Relaxed point defects in YTa3N6 (P21/m)

Each is one defect in a periodic cell, named by the atoms that it adds and removes. Nearby atoms may have rearranged, and its site needn't be the most stable one. Unless it was free, the lattice is the bulk crystal's, which may come from another functional.

One interstitial N atom (N49Ta24Y8, atomic moments summing to 0.8 μB), loosely relaxed in r2SCAN:
81
Lattice="-5.8451 0 -8.4467 8.5313 -6.3016 0.0018 -8.5313 -6.3016 -0.0018" pbc="T T T"
Ta -8.606 -2.343 -8.364
Ta -8.577 -8.647 -8.33
Ta -8.617 -5.501 -8.344
Ta -0.09 -5.508 -8.327
Ta -3.128 -3.855 -8.315
N -7.173 -10.246 -8.081
N -7.166 -7.138 -8.074
N 1.364 -7.139 -8.066
N -7.179 -3.927 -8.065
N -2.112 -8.649 -7.632
N -10.587 -8.617 -7.531
N -2.074 -5.553 -7.54
N -10.58 -5.517 -7.55
Y -5.76 -8.706 -6.79
Y -5.878 -5.534 -6.755
Y -5.782 -2.384 -6.785
Y 2.66 -5.535 -6.742
N -3.937 -7.079 -6.461
N -3.939 -10.263 -6.438
N -3.944 -3.941 -6.431
N -3.964 -0.77 -6.441
N -8.495 -8.682 -6.166
N -0.067 -8.667 -6.197
N -8.376 -5.526 -6.235
N 0.136 -5.497 -6.222
Ta -2.773 -5.574 -5.668
Ta -11.389 -5.538 -5.706
Ta -2.61 -8.679 -5.644
Ta -2.628 -2.376 -5.564
N -6.274 -7.105 -4.984
Ta -8.341 -6.979 -4.983
Ta 0.194 -6.979 -4.971
N -6.308 -3.968 -4.983
N -6.289 -10.265 -4.928
N 2.234 -7.136 -4.933
Ta -8.38 -3.85 -4.942
Ta 0.222 -3.858 -4.887
N -1.883 -10.282 -4.591
N -10.371 -7.077 -4.598
N -1.847 -7.056 -4.593
N -1.873 -3.956 -4.556
N -3.919 -8.572 -4.006
N -4.012 -5.517 -3.869
N -3.98 -2.363 -3.875
N 4.504 -5.618 -3.834
Ta -5.998 -8.566 -3.556
N 0.402 -8.763 -3.477
Ta 2.482 -8.631 -3.547
N -8.104 -5.58 -3.47
N 0.407 -5.58 -3.481
Ta -6.043 -5.454 -3.467
N 0.492 -2.45 -3.403
Ta 2.477 -5.494 -3.276
Ta -3.217 -10.199 -2.804
Ta -3.244 -3.915 -2.757
Ta -3.18 -7.064 -2.734
Ta 5.477 -7.033 -2.744
N 3.325 -3.755 -2.513
N 2.475 -7.252 -2.181
N -5.856 -7.063 -2.243
N -5.834 -3.941 -2.249
N -1.921 -11.846 -1.978
N -1.991 -8.67 -1.996
N -1.976 -5.538 -1.982
N -1.944 -2.391 -1.984
Y -0.099 -7.191 -1.685
Y -0.093 -10.283 -1.65
Y -0.186 -3.986 -1.636
Y -0.016 -0.837 -1.644
N 1.94 -4.995 -1.334
N 4.718 -7.074 -0.878
N -3.801 -7.095 -0.82
N -3.797 -3.951 -0.82
N 4.78 -3.954 -0.78
N 1.135 -5.674 -0.367
N -7.22 -5.529 -0.378
N 1.356 -2.372 -0.362
N 1.284 -8.756 -0.35
Ta 2.704 -10.252 -0.08
Ta -5.783 -7.068 -0.072
Ta 2.75 -7.115 -0.096
